Relaxed structures from a DFT study of these cases:
- the C-C pair (interstitial C) in CuAl2 (I4/mcm); θ phase structure, 96-site supercell
- interstitial C in CuAl2 (I4/mcm); θ phase structure, 96-site supercell

They can include metastable forms, forms that only their symmetry keeps from distorting, and reference structures, such as a clean host or a free molecule. Many lattices were held, and may come from another functional. Learned potentials proposed many of the starting structures, and made any amorphous part.

A supercell with interstitial C and interstitial C (64 Al, 2 C and 32 Cu atoms), relaxed in r2SCAN:
98
Lattice="0 -11.9845 0 11.9845 0 0 -5.9923 -5.9923 9.5887" pbc="T T T"
Al 3.967 -11.056 0.028
Al 6.952 -9.936 0.007
Al 5.027 -8.04 0.006
Al 0.947 -3.956 0.007
Al 6.955 -3.959 0.025
Al 11.037 -2.031 0.006
Al 2.068 -0.97 0.028
Al 3.91 -5.077 0.067
Al 5.071 -2.075 0.139
Al 8.073 -0.914 0.067
Cu 0.009 -11.976 1.199
Cu 6 -11.976 1.234
Cu 2.987 -8.997 1.199
Cu 8.98 -8.997 1.163
Cu 0.009 -5.984 1.163
Cu 5.982 -6.003 1.199
Cu 2.988 -3.004 1.234
Cu 8.999 -2.986 1.199
Al 6.908 -8.074 2.33
Al 9.91 -6.913 2.258
Al -0.914 -3.911 2.33
Al 3.94 -12.929 2.406
Al 9.953 -12.932 2.391
Al 2.031 -11.02 2.406
Al 8.029 -11.037 2.39
Al -0.97 -9.917 2.369
Al 4.998 -9.948 2.422
Al 0.928 -8.018 2.369
Al 3.944 -6.957 2.391
Al 2.049 -5.033 2.39
Al 8.026 -5.03 2.372
Al 5.039 -3.965 2.408
Al 0.96 -2.002 2.422
Al 6.961 -2.043 2.408
Cu 5.974 -11.995 3.605
Cu 0 -11.906 3.612
Cu 2.917 -8.988 3.612
Cu 8.947 -9.011 3.557
Cu 0.023 -5.951 3.557
Cu 6.007 -5.993 3.589
Cu 3.007 -2.978 3.605
Cu 8.989 -3.011 3.589
Al -2.122 -11.109 4.727
Al -1.327 -7.661 4.698
Al 7.88 -7.085 4.747
Al 2.12 -6.866 4.727
Al -1.903 -4.884 4.747
Al -0.967 -13.993 4.787
Al 5.025 -14.014 4.801
Al 7.987 -12.981 4.792
Al 2.038 -12.928 4.798
Al 3.939 -11.027 4.798
Al 6.866 -9.956 4.762
Al 5.004 -8.021 4.787
Al 3.993 -4.991 4.792
Al 0.967 -3.87 4.762
Al 6.912 -3.916 4.806
Al 0.799 -9.787 4.903
C -2.629 -6.359 5.88
Cu -2.998 -14.972 5.994
Cu 3.003 -14.974 5.993
Cu 0.002 -11.993 5.992
Cu 5.986 -11.991 5.993
Cu -3.152 -9.144 5.993
Cu 3.005 -8.991 5.992
Cu 5.984 -5.99 5.994
Cu 0.156 -5.836 5.993
C -0.367 -8.621 6.106
Al -3.795 -5.193 7.083
Al 5.049 -15.938 7.187
Al 1.002 -13.984 7.194
Al 6.95 -14.038 7.187
Al -2.029 -12.973 7.199
Al 3.963 -12.952 7.185
Al -3.964 -11.111 7.224
Al 2.077 -11.065 7.18
Al -1.093 -10.097 7.239
Al 4.996 -9.99 7.194
Al 1.108 -7.896 7.239
Al 3.984 -6.959 7.199
Al 2.122 -5.025 7.224
Al -0.874 -15.856 7.259
Al 6.868 -8.114 7.259
Al -1.669 -7.319 7.288
Cu -2.996 -15.059 8.374
Cu 3.015 -14.97 8.381
Cu 0 -11.97 8.397
Cu 5.981 -12.003 8.381
Cu -3.019 -9.03 8.429
Cu 2.981 -8.988 8.397
Cu 0.042 -5.969 8.429
Cu 6.071 -5.992 8.374
Al 3.991 -17.017 9.563
Al -5.027 -15.946 9.58
Al 5.048 -14.037 9.58
Al -3.956 -12.979 9.563
Al 2.028 -12.938 9.578
Al 3.949 -11.016 9.578
